Relaxed structures: amorphous SiO2/HfO2 with an oxide layer of 75% Zr and 25% Bi

Each slab has the added oxide between SiO2 below and HfO2 above. Learned potentials melted, quenched and relaxed it. DFT then relaxed only its middle, for up to 12 steps.

A slab (Bi2Hf24O111Si24Zr6), relaxed in r2SCAN:
167
Lattice="10.5 0 0 0 10.5 0 0 0 29" pbc="T T F"
O 1.498 8.148 5.011
O 4.139 8.991 5.141
O 9.318 9.075 5.113
O 3.448 6.298 5.431
O 6.758 9.815 5.38
Si 2.994 7.885 5.614
Si 0.307 8.926 5.802
O 0.81 10.486 5.905
Si 8.231 9.89 6.039
Si 5.265 9.789 6.067
O 5.073 0.924 6.241
O 8.931 0.849 6.431
O 4.364 3.748 6.471
O 0.397 2.699 6.683
Si 3.603 5.219 6.692
Si 0.012 1.104 6.794
Si 4.455 2.186 7.078
O 2.082 4.79 7.122
O 2.825 8.132 7.222
O 10.45 8.149 7.22
O 2.952 1.601 7.277
O 5.263 8.869 7.444
O 8.076 9.159 7.472
Si 1.056 3.74 7.792
O 4.382 6.175 7.799
O 8.307 6.559 7.891
Si 9.045 8.014 8.05
Si 4.171 7.804 8.08
O 0.596 0.721 8.292
O 5.297 2.321 8.477
Si 2.056 1.378 8.61
O 6.665 4.502 8.592
O 10.365 4.466 8.598
O 1.802 2.929 9.01
Si 7.566 5.771 9.089
Si 5.83 3.468 9.511
O 3.81 8.051 9.614
O 9.122 8.262 9.622
O 2.786 0.573 9.788
O 6.598 6.828 9.87
Si 10.268 5.077 10.099
O 0.512 6.534 10.1
O 8.661 5.266 10.184
O 4.518 4.066 10.297
Si 10.178 7.793 10.733
O 6.818 3.129 10.794
O 0.409 9.204 11.048
Si 3.834 8.259 11.203
Si 3.271 0.549 11.329
O 0.313 4.181 11.339
Si 6.461 6.99 11.481
O 4.337 9.815 11.463
O 3.868 1.955 11.767
Si 4.066 3.564 11.787
O 4.88 7.215 11.825
O 2.436 8.108 11.99
O 6.905 5.578 12.12
O 9.597 7.247 12.118
Si 6.804 3.977 12.212
O 7.172 8.25 12.17
O 2.77 4.372 12.265
O 2.091 0.191 12.383
Si 1.331 9.259 12.369
Si 1.212 4.171 12.704
O 5.309 3.727 12.834
O 8.006 3.512 13.19
O 1.21 2.706 13.471
Zr 8.671 8.139 13.639
O 0.416 9.1 13.697
O 0.703 5.255 13.776
Bi 5.523 8.863 14.174
O 3.729 7.771 14.334
O 7.932 9.881 14.383
O 7.045 7.236 14.551
Si 8.369 3.459 14.766
Si 0.806 2.404 15.022
O 9.97 3.364 15.198
O 0.579 0.854 15.34
O 7.813 2.105 15.343
O 9.812 7.364 15.302
O 8.164 4.888 15.509
Bi 3.968 1.668 15.747
Zr 0.095 5.549 15.671
O 5.519 0.172 15.793
Zr 0.332 9.396 15.76
Zr 3.507 6.937 16.046
Zr 7.479 0.356 16.143
O 1.808 3.064 16.117
O 5.001 5.549 16.151
O 5.378 2.976 16.304
O 1.863 5.853 16.312
Zr 6.759 6.255 16.273
O 5.444 8.101 16.428
O 2.006 8.669 16.458
O 8.998 9.526 16.664
O 3.506 1.948 17.869
O 10.4 4.743 17.907
O 7.4 1.965 17.974
O 7.351 7.284 18.013
O 7.103 4.647 18.103
O 0.052 2.212 18.162
Hf 1.852 3.314 18.246
Hf 5.383 3.406 18.223
O 3.596 7.306 18.158
O 0.109 7.466 18.16
O 7.035 9.888 18.176
O 0.336 9.962 18.219
O 3.627 4.478 18.285
O 3.687 9.817 18.284
Hf 5.353 8.629 18.409
Hf 8.878 3.296 18.53
Hf 8.95 8.629 18.518
Hf 1.909 8.602 18.563
Hf 0.122 6.009 19.637
Hf 0.187 0.828 19.698
Hf 3.658 0.757 19.671
Hf 7.134 0.777 19.694
O 5.397 1.933 19.657
Hf 3.633 5.925 19.7
Hf 7.151 5.991 19.718
O 1.944 1.939 19.802
O 5.44 7.152 19.804
O 8.879 1.932 20.037
O 1.749 4.598 20
O 1.881 7.107 19.968
O 8.877 7.129 19.999
O 8.883 4.601 20.112
O 5.424 4.653 20.13
O 8.903 9.906 20.093
O 1.927 9.917 20.187
O 5.425 9.924 20.169
O 0.146 0.537 21.809
O 3.631 0.529 21.804
O 7.151 0.531 21.809
O 0.148 5.786 21.804
O 3.647 5.782 21.807
O 7.129 5.785 21.809
O 0.141 3.263 22.007
O 3.64 3.253 21.99
O 7.136 3.259 21.997
O 0.146 8.509 21.996
O 3.644 8.505 21.998
O 7.148 8.509 22.006
Hf 1.894 4.376 22.288
Hf 5.386 4.378 22.292
Hf 8.889 4.374 22.289
Hf 1.895 9.627 22.29
Hf 5.394 9.62 22.288
Hf 8.898 9.628 22.296
Hf 0.142 1.79 23.393
Hf 3.638 1.789 23.385
Hf 7.139 1.792 23.387
Hf 0.146 7.042 23.387
Hf 3.643 7.038 23.391
Hf 7.142 7.038 23.393
O 1.89 0.498 23.765
O 5.389 0.498 23.752
O 8.896 0.5 23.767
O 1.895 2.941 23.816
O 5.386 2.939 23.816
O 8.884 2.939 23.815
O 1.895 5.749 23.759
O 5.388 5.746 23.77
O 8.891 5.749 23.756
O 1.893 8.191 23.817
O 5.393 8.188 23.818
O 8.898 8.189 23.819

A slab (Bi2Hf24O111Si24Zr6), relaxed in r2SCAN:
167
Lattice="10.5 0 0 0 10.5 0 0 0 29" pbc="T T F"
O 9.98 6.447 5.016
O 8.835 9.25 5.037
O 8.344 1.584 5.443
O 1.002 4.284 5.362
Si 9.176 7.733 5.655
O 4.013 0.08 5.818
O 3.7 4.014 5.78
O 8.813 4.104 5.758
O 7.734 7.048 5.847
O 5.351 8.254 5.81
O 2.123 1.965 5.883
Si 10.143 5.045 5.857
Si 8.335 0.041 5.966
O 6.27 3.27 6.028
Si 2.203 3.553 6.188
O 1.362 9.98 6.242
Si 7.845 2.907 6.279
O 6.756 10.362 6.305
O 5.545 5.747 6.398
Si 5.262 9.753 6.434
Si 2.582 0.539 6.47
Si 6.294 7.138 6.528
Si 5.084 4.227 6.596
O 10.095 8.07 6.951
O 9.394 0.018 7.221
Si 0.196 9.522 7.307
O 10.331 5.324 7.459
O 1.98 3.914 7.776
O 7.871 2.614 7.894
O 4.989 9.603 8.021
O 2.798 0.661 8.069
O 6.611 7.559 8.075
O 4.756 4.007 8.166
Si 0.583 4.335 8.506
O 10.26 2.956 8.678
O 0.914 9.46 8.755
Si 6.049 8.781 8.957
Si 8.826 2.512 9.208
Si 2.079 10.418 9.339
O 7.333 9.572 9.476
Si 5.182 4.383 9.674
O 6.568 5.214 9.815
O 8.745 1.071 9.912
O 0.527 5.162 9.881
O 1.413 1.089 10.221
O 5.449 2.943 10.326
O 5.25 8.353 10.272
O 2.884 9.421 10.412
O 8.559 3.49 10.455
O 4.085 5.196 10.562
Si 7.721 0.092 10.659
O 8.636 6.389 10.904
Si 10.212 5.868 11.11
O 6.32 0.756 11.214
Si 7.184 5.7 11.258
Si 4.139 8.801 11.316
O 3.617 1.392 11.374
Si 5.15 1.908 11.481
O 0.644 7.084 11.539
Si 2.027 1.302 11.71
O 3.48 7.384 11.933
O 8.502 9.858 11.874
Si 4.38 5.945 12.005
O 5.94 6.481 11.975
Si 8.8 3.664 12.062
O 10.055 4.709 12.265
O 7.461 4.535 12.383
O 1.417 0.009 12.573
O 1.398 2.464 12.593
Zr 1.523 8.456 12.647
O 4.429 9.64 12.635
O 9.009 2.335 12.897
O 5.301 2.393 13.002
O 4.039 5.029 13.253
Si 8.769 9.331 13.399
O 10.172 8.496 13.554
Bi 5.903 0.261 13.926
Zr 0.1 1.505 13.889
O 7.412 8.65 13.93
O 9.152 0.061 14.408
O 2.108 8.263 14.49
Zr 4.352 3.478 14.65
O 2.585 2.96 15.313
O 0.012 2.754 15.407
O 1.123 0.361 15.486
O 5.059 1.528 15.46
O 5.347 9.496 15.586
Bi 0.132 4.816 15.676
O 5.399 7.011 15.784
Hf 0.228 8.885 15.785
O 9.044 7.775 15.93
Hf 7.06 8.195 15.942
Zr 3.552 8.052 16.016
O 5.324 4.264 16.09
O 3.024 5.947 16.234
O 8.824 4.859 16.553
Hf 1.677 1.866 16.68
O 1.533 7.936 16.935
Hf 5.185 0.42 17.247
O 3.558 9.703 17.306
O 7.194 9.729 17.329
Hf 5.134 5.711 17.397
O 10.093 9.593 17.544
O 3.505 1.804 17.735
O 1.091 4.071 17.678
O 10.411 1.702 17.844
O 6.923 7.164 17.782
O 7.001 1.704 17.9
Zr 2.011 6.111 17.996
O 3.835 7.338 17.996
Hf 8.717 0.497 18.171
Hf 8.529 5.908 18.242
O 10.462 6.546 18.246
O 6.574 4.771 18.514
O 3.645 4.816 18.668
O 5.306 9.932 19.186
Zr 10.482 3.098 19.303
Hf 0.134 8.509 19.298
Hf 3.569 3.003 19.358
Hf 7.117 3.093 19.363
O 8.907 4.35 19.425
Hf 6.898 8.559 19.418
Hf 3.537 8.806 19.371
O 1.716 9.675 19.468
O 8.71 9.744 19.649
O 8.811 1.89 19.823
O 1.894 7.188 19.821
O 1.779 2.315 19.878
O 5.318 2.275 19.889
O 8.62 7.25 19.85
O 5.333 7.427 19.97
O 0.038 3.23 21.505
O 3.537 3.229 21.509
O 7.041 3.233 21.511
O 0.043 8.48 21.518
O 3.552 8.483 21.516
O 7.047 8.484 21.521
O 0.043 0.706 21.7
O 3.543 0.707 21.706
O 7.043 0.71 21.712
O 0.043 5.959 21.704
O 3.543 5.96 21.703
O 7.042 5.96 21.711
Hf 1.792 1.824 21.99
Hf 5.292 1.825 21.997
Hf 8.794 1.825 21.993
Hf 1.793 7.075 21.998
Hf 5.294 7.076 22.003
Hf 8.794 7.079 22.003
Hf 0.041 4.489 23.088
Hf 3.539 4.489 23.09
Hf 7.041 4.49 23.095
Hf 0.045 9.743 23.096
Hf 3.544 9.741 23.098
Hf 7.044 9.742 23.102
O 1.791 0.393 23.521
O 5.291 0.392 23.526
O 8.798 0.393 23.523
O 1.79 3.2 23.459
O 5.29 3.199 23.464
O 8.792 3.201 23.462
O 1.792 5.639 23.519
O 5.288 5.639 23.526
O 8.794 5.64 23.523
O 1.796 8.45 23.467
O 5.295 8.453 23.472
O 8.795 8.452 23.475

A slab (Bi2Hf24O111Si24Zr6), relaxed in r2SCAN:
167
Lattice="10.5 0 0 0 10.5 0 0 0 29" pbc="T T F"
O 6.786 10.088 5.165
O 1.712 0.873 5.293
O 9.535 0.22 5.37
O 4.285 0.281 5.358
O 4.627 8.132 5.424
O 7.779 2.079 5.724
O 3.583 2.873 5.717
O 4.343 5.45 5.672
O 2.183 6.984 5.739
Si 5.308 9.598 5.775
Si 8.001 0.454 5.903
Si 3.167 1.306 5.926
O 9.868 6.897 6.049
Si 0.483 0.132 6.105
Si 3.774 6.914 6.136
O 8.024 4.979 6.316
O 0.832 9.074 6.378
Si 4.42 4.039 6.499
Si 0.841 7.464 6.527
Si 7.532 3.424 6.648
O 5.934 3.531 6.706
Si 8.569 6.41 6.938
O 7.524 7.674 7.18
O 5.565 9.463 7.372
O 7.997 10.326 7.432
O 3.092 1.121 7.531
O 0.487 0.898 7.551
O 3.866 6.94 7.78
Si 7.041 9.083 7.934
O 8.294 2.97 7.999
O 3.903 4.361 8.014
O 1.005 6.893 8.051
O 9.058 6.115 8.449
Si 1.804 0.98 8.496
Si 3.947 5.738 8.887
Si 10.308 6.832 9.159
O 5.484 6 9.393
O 6.918 8.965 9.501
O 1.782 10.21 9.475
O 2.062 2.207 9.575
Si 8.162 2.952 9.62
O 9.837 8.287 9.658
O 7.333 4.256 10.058
O 7.306 1.674 10.224
O 3.002 5.558 10.2
O 1.982 7.81 10.216
O 0.359 5.857 10.349
O 9.615 2.864 10.363
Si 6.579 5.613 10.497
Si 2.02 9.297 10.757
Si 1.785 6.379 10.898
Bi 8.303 8.664 11.01
Si 2.579 2.553 11.066
O 7.627 6.662 11.079
O 4.034 3.28 11.252
O 3.528 9.369 11.368
Si 6.797 1.34 11.728
O 1.407 3.489 11.697
O 5.419 0.513 11.771
Si 10.285 3.227 11.807
O 5.656 5.229 11.798
O 2.819 1.253 12.021
O 1.01 9.489 12.029
Si 3.952 0.107 12.292
Si 5.184 3.784 12.27
O 9.54 4.51 12.403
O 6.421 2.756 12.478
O 1.766 6.626 12.523
O 7.899 0.578 12.614
O 9.588 7.457 12.66
O 10.165 2.048 12.922
Zr 0.619 8.256 13.53
Hf 8.878 5.833 13.627
O 4.753 4.057 13.819
Bi 3.665 6.087 13.872
O 3.898 10.193 13.853
O 6.985 6.285 14.025
Zr 9.055 1.054 14.204
O 9.736 9.613 14.711
O 10.095 6.912 15.018
O 7.399 1.738 15.077
O 8.803 4.382 15.117
O 2.347 4.95 15.093
O 2.075 7.957 15.159
Zr 5.864 2.979 15.432
O 4.842 7.099 15.446
Si 6.33 6.463 15.473
Zr 3.439 9.803 15.749
O 10.264 2.171 15.809
O 3.958 2.618 15.783
O 2.003 0.783 15.888
Hf 2.039 2.92 15.903
O 6.229 4.959 16.208
Si 9.577 3.609 16.286
Hf 1.241 6.292 16.342
O 7.281 7.514 16.318
Zr 9.25 8.448 16.379
O 0.491 4.385 16.617
O 5.112 10.418 16.558
O 6.202 2.564 17.44
O 10.191 7.044 17.529
O 10.265 9.761 17.531
O 8.675 3.401 17.632
O 2.513 6.205 17.777
O 7.822 9.529 17.79
O 2.636 9.654 17.777
Zr 1.207 0.591 17.899
O 2.083 2.547 17.862
Hf 6.199 0.619 18.16
Hf 6.482 4.498 18.312
O 7.868 6.063 18.413
Hf 6.675 7.781 18.352
O 5.321 6.36 18.618
O 5.4 9.211 18.954
O 4.645 4.076 19.063
O 4.656 1.119 19.284
O 10.158 1.167 19.261
Hf 3.483 5.987 19.429
Hf 3.323 2.685 19.512
Hf 9.485 6.492 19.542
Hf 9.106 9.835 19.479
Hf 9.178 2.975 19.577
Hf 3.582 9.675 19.558
O 10.174 4.61 19.723
O 7.559 0.839 19.82
O 2.226 0.795 19.898
O 10.287 8.272 19.872
O 7.429 4.005 19.99
O 2.81 7.87 20.001
O 7.747 8.033 20.002
O 2.355 4.405 20.065
O 3.543 2.67 21.638
O 8.794 2.666 21.634
O 3.543 6.169 21.637
O 8.792 6.165 21.635
O 3.543 9.667 21.637
O 8.792 9.665 21.635
O 1.014 2.666 21.833
O 6.265 2.665 21.832
O 1.015 6.168 21.832
O 6.264 6.165 21.83
O 1.015 9.668 21.832
O 6.263 9.666 21.83
Hf 2.127 0.917 22.121
Hf 7.377 0.916 22.117
Hf 2.127 4.419 22.121
Hf 7.378 4.416 22.117
Hf 2.129 7.918 22.12
Hf 7.377 7.916 22.117
Hf 4.792 2.666 23.222
Hf 10.04 2.665 23.221
Hf 4.791 6.165 23.221
Hf 10.04 6.165 23.22
Hf 4.791 9.665 23.222
Hf 10.041 9.665 23.221
O 0.685 0.915 23.645
O 3.493 0.919 23.595
O 5.936 0.915 23.643
O 8.743 0.918 23.592
O 0.684 4.416 23.643
O 3.493 4.422 23.596
O 5.936 4.415 23.643
O 8.743 4.417 23.593
O 0.685 7.916 23.645
O 3.494 7.919 23.596
O 5.937 7.915 23.64
O 8.743 7.916 23.592

A slab (Bi2Hf24O111Si24Zr6), relaxed in r2SCAN:
167
Lattice="10.5 0 0 0 10.5 0 0 0 29" pbc="T T F"
O 10.209 9.089 5.173
O 5.078 9.391 5.238
O 7.659 10.104 5.163
O 9.969 1.146 5.261
O 5.818 1.536 5.278
O 4.571 6.675 5.354
O 2.568 8.235 5.373
O 1.618 2.688 5.524
Si 6.171 0 5.739
O 4.926 4.071 5.725
Si 9.177 10.267 5.694
O 2.42 5.132 5.765
Si 4.148 8.184 5.828
O 7.561 3.459 5.913
Si 1.2 8.951 5.887
O 1.77 10.483 5.899
Si 0.911 1.338 6.03
Si 6.017 2.934 6.117
Si 4.015 5.354 6.142
Si 1.333 4.062 6.358
O 10.188 4.301 6.365
Si 8.727 3.839 7.002
O 0.701 8.116 7.191
O 9.097 10.41 7.334
O 6.209 0.022 7.369
O 4.386 8.223 7.45
O 0.667 1.459 7.629
O 5.759 2.565 7.688
O 4.184 5.686 7.751
O 1.819 3.884 7.88
O 8.077 5.046 7.863
O 8.884 2.545 7.975
Si 9.695 1.157 8.219
Si 5.887 1.155 8.479
Si 4.749 7.035 8.511
O 6.361 6.863 8.721
Si 0.97 7.788 8.726
O 1.31 6.232 8.785
O 4.362 0.962 9.049
Si 1.596 4.713 9.222
Si 7.361 5.686 9.207
O 2.152 8.777 9.248
O 6.898 1.101 9.734
O 9.894 0.754 9.774
O 10.287 8.077 9.774
O 4.06 7.178 9.938
O 0.329 4.059 10.03
O 8.589 6.208 10.08
O 2.833 4.784 10.262
O 6.486 4.905 10.374
Si 3.154 8.4 10.441
Si 3.926 0.745 10.586
O 4.148 9.612 10.829
O 2.404 1.136 10.883
Si 9.609 7.117 10.879
Si 6.635 0.946 11.363
Bi 0.417 1.162 11.53
O 5.044 1.43 11.549
Si 0.214 4.455 11.626
O 0.193 6.099 11.636
Si 5.892 5.358 11.844
O 2.411 8.002 11.803
O 6.643 9.898 11.804
Si 3.002 4.64 11.872
O 4.589 4.351 12.035
O 5.701 6.944 12.138
O 8.99 7.993 12.064
O 7.685 1.849 12.181
O 1.621 3.756 12.222
O 9.495 3.791 12.355
Hf 5.388 8.85 12.925
O 0.853 9.74 12.871
O 2.773 5.745 13.024
O 6.853 4.945 13.134
Si 2.235 8.903 13.173
O 3.594 9.653 13.441
Zr 7.946 3.234 13.649
Zr 10.073 8.119 13.704
O 1.736 7.881 14.379
O 6.402 2.391 14.498
O 6.108 9.713 14.478
O 9.846 6.296 14.561
O 4.634 7.154 14.65
O 9.075 9.31 14.683
O 9.748 3.049 14.928
Zr 2.973 6.065 14.913
Zr 6.239 5.971 15.123
O 4.517 4.634 15.286
Bi 4.66 2.512 15.451
O 7.701 4.553 15.608
O 1.552 4.604 15.778
O 7.247 7.521 15.787
Hf 7.501 9.736 15.823
O 8.387 1.034 15.944
Zr 9.888 5.065 15.953
Si 9.553 2.056 16.21
O 0.384 1.649 17.062
O 9.056 3.16 17.347
O 3.185 6.178 17.343
O 5.731 2.781 17.363
O 8.676 9.059 17.441
O 6 5.886 17.486
O 6.12 9.288 17.504
O 2.946 2.491 17.57
O 8.596 5.865 17.566
O 0.603 6.049 17.568
O 3.274 9.501 17.553
O 0.79 9.432 17.738
Hf 2.122 4.392 17.782
Zr 7.267 4.192 17.891
Hf 7.351 7.619 17.925
Hf 2.031 0.614 17.959
Hf 2.084 7.84 18.057
Hf 4.839 9.583 19.037
Hf 4.651 2.423 19.127
Hf 4.671 6.038 19.096
Hf 9.76 9.477 19.079
O 8.817 0.747 19.187
Hf 9.841 2.378 19.188
O 3.57 4.346 19.209
Hf 9.859 5.93 19.211
O 3.505 0.732 19.332
O 0.817 4.119 19.353
O 3.557 7.749 19.381
O 8.691 4.17 19.496
O 8.755 7.639 19.47
O 0.857 0.848 19.58
O 5.936 0.798 19.576
O 6.049 4.219 19.562
O 0.828 7.633 19.613
O 6.06 7.663 19.554
O 4.917 2.47 21.237
O 10.166 2.468 21.233
O 4.92 5.969 21.236
O 10.171 5.971 21.236
O 4.92 9.472 21.238
O 10.169 9.473 21.236
O 2.195 2.47 21.435
O 7.445 2.469 21.433
O 2.199 5.968 21.434
O 7.448 5.969 21.431
O 2.198 9.47 21.434
O 7.446 9.47 21.44
Hf 1.084 0.719 21.719
Hf 6.334 0.719 21.723
Hf 1.084 4.219 21.72
Hf 6.334 4.219 21.72
Hf 1.086 7.719 21.72
Hf 6.335 7.719 21.722
Hf 3.67 2.469 22.824
Hf 8.921 2.468 22.821
Hf 3.672 5.968 22.823
Hf 8.92 5.968 22.821
Hf 3.671 9.47 22.823
Hf 8.924 9.468 22.824
O 2.526 0.72 23.246
O 4.968 0.721 23.195
O 7.778 0.721 23.248
O 10.219 0.72 23.193
O 2.525 4.22 23.249
O 4.967 4.218 23.193
O 7.776 4.219 23.244
O 10.216 4.219 23.191
O 2.528 7.72 23.245
O 4.968 7.718 23.194
O 7.777 7.716 23.248
O 10.218 7.721 23.192

A slab (Bi2Hf24O111Si24Zr6), relaxed in r2SCAN:
167
Lattice="10.5 0 0 0 10.5 0 0 0 30" pbc="T T F"
O 7.376 3.233 5.299
O 6.539 0.26 5.707
Si 7.037 1.801 6.085
O 9.09 5.178 6.2
Si 7.638 4.477 6.34
O 6.461 5.6 6.253
O 8.537 1.467 6.612
O 4.227 7.091 6.713
O 10.352 9.984 6.669
O 5.668 2.308 6.824
O 6.605 8.215 6.772
O 0.634 2.072 6.893
O 10.481 7.232 6.928
Si 6.073 9.755 6.924
Si 5.798 6.813 7.082
O 4.453 9.65 7.061
Si 9.944 0.983 7.199
O 2.06 8.692 7.194
O 3.15 3.108 7.29
O 0.946 4.693 7.301
Si 10.15 5.696 7.325
Si 0.469 8.68 7.445
Si 3.575 8.362 7.531
Si 1.544 3.213 7.63
O 7.687 3.846 7.838
Si 4.573 2.698 7.95
O 6.627 10.364 8.34
O 5.784 6.479 8.69
O 9.738 0.863 8.799
O 9.519 5.755 8.818
O 4.537 1.378 8.906
O 5.279 3.87 8.865
O 0.088 8.867 9.027
O 3.736 7.984 9.12
O 1.504 2.949 9.218
Si 6.876 3.673 9.223
Si 5.978 0.838 9.472
O 6.975 2.12 9.668
Si 10.403 10.296 9.79
Si 4.834 7.086 9.886
O 7.458 4.785 10.241
Si 8.723 5.818 10.213
O 1.232 0.538 10.385
O 8.36 7.39 10.382
Si 1.322 2.181 10.643
O 5.805 7.965 10.791
O 5.936 0.047 10.879
O 3.999 6.157 10.937
O 9.329 9.929 10.907
O 10.423 2.567 11.379
O 9.545 5.416 11.549
Si 8.867 8.491 11.457
O 2.576 2.476 11.62
Si 6.101 9.197 11.772
O 1.537 5.915 11.926
O 2.609 8.278 11.946
Si 2.944 6.718 12.085
O 5.178 2.55 12.242
O 10.146 7.867 12.232
O 7.892 2.411 12.292
O 7.605 8.905 12.375
Si 0.065 6.284 12.48
Si 9.468 2.278 12.675
Si 3.655 2.384 12.844
O 5.162 9.143 13.039
Si 6.522 2.324 13.17
Bi 1.728 9.788 13.175
O 9.748 0.807 13.272
O 3.51 0.902 13.524
O 3.552 6.398 13.571
O 9.809 3.307 13.88
Bi 6.198 5.569 13.941
O 6.407 0.944 13.993
O 3.459 3.428 14.048
O 10.412 6.063 14.044
O 6.547 3.557 14.232
Zr 4.842 10.259 14.639
O 3.021 9.116 14.783
O 0.386 9.252 14.797
Zr 9.323 10.28 14.956
Hf 9.994 4.585 15.284
O 7.889 5.551 15.287
Zr 3.565 7.276 15.386
O 5.272 8.255 15.55
O 8.042 8.88 15.569
O 4.971 5.359 15.721
O 1.387 4.397 15.861
Zr 3.232 3.752 16.035
O 5.625 0.077 16.562
O 9.418 0.934 16.551
O 2.84 1.895 16.59
Hf 6.973 4.635 16.849
O 8.858 3.721 16.875
Hf 6.697 8.771 16.859
O 5.842 2.988 17.007
O 2.574 6.863 17.047
O 6.544 6.823 17.488
Zr 9.526 2.093 18.105
Hf 5.893 1.397 18.156
O 3.384 3.787 18.259
O 0.713 3.167 18.398
Hf 2.376 1.91 18.518
O 7.175 10.005 18.457
O 0.707 0.619 18.772
O 0.202 5.809 18.776
O 4.087 0.683 18.895
O 7.658 2.016 18.935
O 7.362 4.852 18.866
Hf 2.24 6.795 18.971
O 4.217 6.095 19.198
Hf 6.157 6.55 19.421
O 2.749 8.615 19.533
O 8.276 7.547 19.63
Si 9.719 6.747 19.735
O 5.498 2.842 19.938
O 0.343 7.92 19.886
Zr 0.585 4.096 20.245
Hf 3.976 4.197 20.18
O 5.716 8.332 20.18
O 9.389 3.041 20.319
Hf 7.527 9.495 20.333
Hf 0.744 9.837 20.282
O 2.349 2.937 20.419
Hf 7.367 3.553 20.375
Hf 4.164 9.79 20.365
O 2.225 5.532 20.709
O 9.335 10.377 20.766
O 2.413 0.228 20.934
O 5.987 0.239 20.86
O 5.931 5.2 20.92
O 9.489 5.643 20.896
O 0.622 4.222 22.499
O 4.116 4.223 22.497
O 7.619 4.228 22.493
O 0.616 9.474 22.495
O 4.125 9.475 22.494
O 7.615 9.476 22.496
O 0.618 1.498 22.695
O 4.121 1.499 22.689
O 7.619 1.504 22.68
O 0.621 6.748 22.691
O 4.119 6.75 22.687
O 7.618 6.751 22.688
Hf 2.368 0.386 22.979
Hf 5.871 0.383 22.978
Hf 9.366 0.386 22.979
Hf 2.37 5.633 22.983
Hf 5.868 5.635 22.978
Hf 9.368 5.637 22.979
Hf 0.619 2.971 24.083
Hf 4.121 2.968 24.08
Hf 7.619 2.97 24.075
Hf 0.619 8.22 24.079
Hf 4.12 8.22 24.078
Hf 7.618 8.22 24.08
O 5.867 4.261 24.449
O 9.367 4.263 24.45
O 2.369 9.513 24.447
O 2.37 1.821 24.506
O 5.873 1.819 24.503
O 9.364 1.822 24.506
O 2.368 4.261 24.457
O 2.371 7.072 24.506
O 5.867 7.069 24.505
O 9.369 7.072 24.505
O 5.868 9.512 24.454
O 9.364 9.513 24.451
